Relaxed structures: monolayer ZrS3 on Pd(111)

The learned potential PET-MAD placed the sheet on the contact. DFT then relaxed the sheet and the contact's outer planes.

The sheet on a slab of the contact (Pd80S42Zr14), relaxed in r2SCAN+rVV10:
136
Lattice="3.6346 10.3096 0 -10.9039 5.1548 0 0 0 28.7951" pbc="T T F"
Pd 0 0 7.031
Pd -1.817 2.062 7.031
Pd 0.909 2.577 7.031
Pd -6.361 3.608 7.031
Pd -3.635 4.124 7.031
Pd -0.909 4.639 7.031
Pd 1.817 5.155 7.031
Pd -8.178 5.67 7.031
Pd -5.452 6.186 7.031
Pd -2.726 6.701 7.031
Pd 0 7.217 7.031
Pd 2.726 7.732 7.031
Pd -7.269 8.248 7.031
Pd -4.543 8.763 7.031
Pd -1.817 9.279 7.031
Pd 0.909 9.794 7.031
Pd -6.361 10.825 7.031
Pd -3.635 11.341 7.031
Pd -0.909 11.856 7.031
Pd -5.452 13.402 7.031
Pd -3.332 2.577 9.295
Pd -0.606 3.093 9.295
Pd -7.875 4.124 9.295
Pd -5.149 4.639 9.295
Pd -2.423 5.155 9.295
Pd 0.303 5.67 9.295
Pd -9.692 6.186 9.295
Pd -6.966 6.701 9.295
Pd -4.24 7.217 9.295
Pd -1.514 7.732 9.295
Pd 1.211 8.248 9.295
Pd -8.784 8.763 9.295
Pd -6.058 9.279 9.295
Pd -3.332 9.794 9.295
Pd -0.606 10.31 9.295
Pd 2.12 10.825 9.295
Pd -7.875 11.341 9.295
Pd -5.149 11.856 9.295
Pd -2.423 12.371 9.295
Pd -6.966 13.918 9.295
Pd -0.303 1.546 11.54
Pd -4.846 3.093 11.54
Pd -2.12 3.608 11.54
Pd 0.606 4.124 11.54
Pd -9.389 4.639 11.54
Pd -6.664 5.155 11.54
Pd -3.937 5.67 11.54
Pd -1.212 6.186 11.54
Pd 1.514 6.701 11.54
Pd -8.481 7.217 11.54
Pd -5.755 7.732 11.54
Pd -3.029 8.248 11.54
Pd -0.303 8.763 11.54
Pd 2.423 9.279 11.54
Pd -7.572 9.794 11.54
Pd -4.846 10.31 11.54
Pd -2.12 10.825 11.54
Pd 0.606 11.341 11.54
Pd -6.663 12.371 11.54
Pd -3.938 12.887 11.54
Pd -4.513 8.81 13.747
Pd -0.86 11.869 13.742
Pd -6.284 3.6 13.79
Pd -3.592 4.134 13.778
Pd -0.896 4.594 13.776
Pd 1.79 5.096 13.818
Pd -0.012 7.132 13.79
Pd -9.996 7.643 13.782
Pd -7.272 8.232 13.848
Pd -1.776 9.273 13.845
Pd 0.921 9.702 13.836
Pd -3.587 11.371 13.804
Pd -8.174 12.781 13.788
Pd -5.435 13.38 13.775
Pd -7.287 15.353 13.829
Pd -1.793 1.986 13.853
Pd -8.179 5.646 13.945
Pd -5.417 6.184 13.877
Pd -2.703 6.686 13.876
Pd -6.313 10.795 13.864
S -7.711 4.127 15.667
S -7.637 9.795 15.679
S -0.408 2.062 15.832
S -7.563 6.857 15.844
S -3.979 6.972 15.885
S -0.342 9.639 15.896
S -3.962 4.244 16.011
S -0.401 4.272 15.977
S -0.336 6.97 16.039
S -4.007 9.237 15.97
S 3.265 9.577 16.013
S -3.979 11.907 16.005
S -0.45 11.87 15.983
S -7.646 12.096 15.971
Zr -5.82 5.556 17.232
Zr -9.426 5.667 17.24
Zr -2.198 5.624 17.329
Zr 1.448 5.642 17.34
Zr -5.819 10.73 17.337
Zr -2.224 10.673 17.443
Zr 1.5 10.839 17.388
S -5.838 3.003 18.316
S -2.187 3.048 18.337
S -9.435 8.216 18.261
S -5.844 8.161 18.275
S 1.454 8.235 18.348
S -5.799 13.349 18.303
S -2.176 8.166 18.353
S -0.301 0.508 19.216
S -7.637 5.587 19.151
S -4.037 5.612 19.201
S -0.365 5.621 19.239
S -7.633 10.781 19.223
S -4.045 10.73 19.277
S -0.353 10.767 19.268
Zr -7.639 8.182 20.127
Zr -4.014 3.042 20.173
Zr -0.355 3.055 20.167
Zr -4.021 8.166 20.175
Zr -0.353 8.193 20.206
Zr -4.007 13.344 20.165
Zr -7.617 13.37 20.158
S -2.174 2.014 21.729
S -5.826 4.08 21.733
S -2.182 4.087 21.725
S -5.85 7.13 21.715
S -2.195 7.144 21.75
S -9.443 7.161 21.711
S 1.48 7.169 21.747
S -9.432 9.235 21.714
S -5.84 9.204 21.72
S -2.206 9.216 21.743
S -5.818 12.328 21.744
S -2.187 12.316 21.744
S -5.809 14.401 21.731
S 1.473 9.242 21.752
